Relaxed structures from a DFT study of the aqueous cleavage of the Si-O bond of Si(OH)-O at a corner of the prism Si6O9, on the edge between its two triangles, whose other corners bear H (a cluster model of SiO2) by F⁻; 3 further explicit waters

They can include metastable forms and fragments. Learned potentials proposed many of the starting structures.

The reactants' complex (1 F, 12 H, 13 O and 6 Si atoms, charge -1, singlet), relaxed in B3LYP-D4 in a continuum of water:
32
pbc="F F F"
O -2.136 -1.449 1.072
Si -1.309 -0.367 0.245
O -0.41 0.647 1.182
Si 1.002 1.437 0.906
O 0.67 2.93 0.321
Si -0.099 3.576 -0.968
O 0.546 2.943 -2.343
Si 0.109 1.656 -3.272
O 0.95 0.344 -2.781
Si 1.211 -0.476 -1.388
O 1.774 0.587 -0.268
O -0.228 -1.02 -0.814
O -1.486 1.408 -2.958
Si -2.406 1.787 -1.646
O -1.668 3.083 -0.95
O -2.372 0.537 -0.603
F -1.008 -3.138 2.456
O 0.558 -1.403 3.646
O 0.651 -3.819 0.535
O 2.532 -2.073 1.739
H 0.006 -3.623 1.266
H 1.804 1.552 2.118
H 0.012 5.03 -0.937
H 0.351 1.903 -4.688
H 2.145 -1.568 -1.631
H -3.781 2.091 -2.025
H 0.284 -3.354 -0.233
H 0.144 -0.55 3.448
H -0.059 -2.074 3.247
H -1.678 -2.163 1.659
H 1.966 -2.695 1.232
H 1.923 -1.739 2.433

The products' complex (1 F, 12 H, 13 O and 6 Si atoms, charge -1, singlet), relaxed in B3LYP-D4 in a continuum of water:
32
pbc="F F F"
O 0.778 -1.962 -0.637
Si 1.821 -0.799 -0.702
O 1.76 0.12 -2.071
Si 1.576 1.72 -2.368
O 0.037 2.015 -2.831
Si -1.479 2.106 -2.233
O -1.448 2.949 -0.82
Si -1.348 2.436 0.741
O 0.224 2.42 1.187
Si 1.676 1.946 0.615
O 1.851 2.476 -0.931
O 1.692 0.303 0.535
O -1.94 0.909 0.752
Si -2.417 -0.147 -0.429
O -2.004 0.602 -1.846
O -1.697 -1.581 -0.284
F 3.34 -1.343 -0.619
O 0.919 -4.098 0.961
O 0.426 -0.747 3.013
O -1.241 -2.861 2.217
H 0.949 -3.308 0.351
H 2.492 2.192 -3.401
H -2.344 2.751 -3.216
H -2.091 3.316 1.637
H 2.73 2.464 1.481
H -3.868 -0.339 -0.357
H 0.828 -0.465 2.173
H 1.73 -4.039 1.488
H -0.183 -1.479 2.762
H -0.682 -1.716 -0.448
H -1.587 -2.43 1.409
H -0.499 -3.411 1.872

An intermediate (1 F, 12 H, 13 O and 6 Si atoms, charge -1, singlet), relaxed in B3LYP-D4 in a continuum of water:
32
pbc="F F F"
O 1.609 -3.079 -0.664
Si 0.896 -1.61 -0.316
O -0.626 -2.419 0.077
Si -1.772 -2.439 1.196
O -3.14 -1.715 0.619
Si -3.442 -0.319 -0.167
O -2.997 0.942 0.797
Si -1.571 1.747 0.928
O -0.658 1.04 2.078
Si -0.005 -0.433 2.403
O -1.225 -1.531 2.468
O 0.993 -0.848 1.188
O -0.822 1.575 -0.531
Si -0.973 0.418 -1.714
O -2.479 -0.216 -1.493
O 0.178 -0.687 -1.521
F 2.426 -0.891 -0.71
O 2.745 1.054 -2.564
O 1.764 2.943 -0.799
O 2.835 1.443 1.331
H 0.996 -3.816 -0.532
H -2.147 -3.776 1.659
H -4.855 -0.239 -0.522
H -1.777 3.154 1.253
H 0.701 -0.359 3.68
H -0.88 1.033 -3.035
H 2.645 0.303 -1.939
H 3.698 1.12 -2.729
H 0.843 2.634 -0.721
H 2.15 2.354 -1.49
H 2.486 2.029 0.622
H 2.404 0.587 1.15

A reactant or product on its own (6 H, 10 O and 6 Si atoms, singlet), relaxed in B3LYP-D4 in a continuum of water:
22
pbc="F F F"
O -0.944 -2.6 2.457
Si -0.558 -1.48 1.365
O 0.094 -2.146 0.029
Si 0.745 -1.64 -1.383
O -0.365 -0.723 -2.177
Si -0.638 0.9 -2.189
O 0.791 1.589 -1.754
Si 2.067 1.01 -0.892
O 1.995 -0.626 -1.045
O 1.855 1.397 0.682
Si 0.745 1.166 1.86
O -0.7 1.759 1.345
Si -1.958 1.045 0.561
O -1.756 1.251 -1.049
O -1.833 -0.558 0.904
O 0.513 -0.452 2.049
H -1.411 -3.411 2.204
H 1.17 -2.788 -2.175
H -1.091 1.366 -3.493
H 3.335 1.547 -1.371
H 1.186 1.798 3.096
H -3.242 1.594 0.977

A reactant or product on its own (1 F, 7 H, 10 O and 6 Si atoms, singlet), relaxed in B3LYP-D4 in a continuum of water:
24
pbc="F F F"
O -0.611 2.597 -1.034
Si 0.037 2.57 0.475
O 1.456 1.755 0.354
Si 2.099 0.462 1.141
O 0.982 0.037 2.271
Si -0.638 0.31 2.356
O -0.901 1.684 1.494
O -1.422 -0.932 1.646
Si -1.307 -2.042 0.46
O 0.265 -2.497 0.295
Si 1.466 -1.948 -0.683
O 2.286 -0.77 0.089
O 0.701 -1.298 -1.99
Si -0.857 -0.932 -2.309
O -1.082 0.583 -2.784
F -1.347 -1.84 -3.527
O -1.706 -1.339 -0.977
H -1.243 3.298 -1.268
H 0.211 3.929 0.988
H 3.385 0.787 1.75
H -1.088 0.45 3.736
H -2.172 -3.178 0.755
H 2.379 -3.016 -1.075
H -0.895 1.331 -2.164
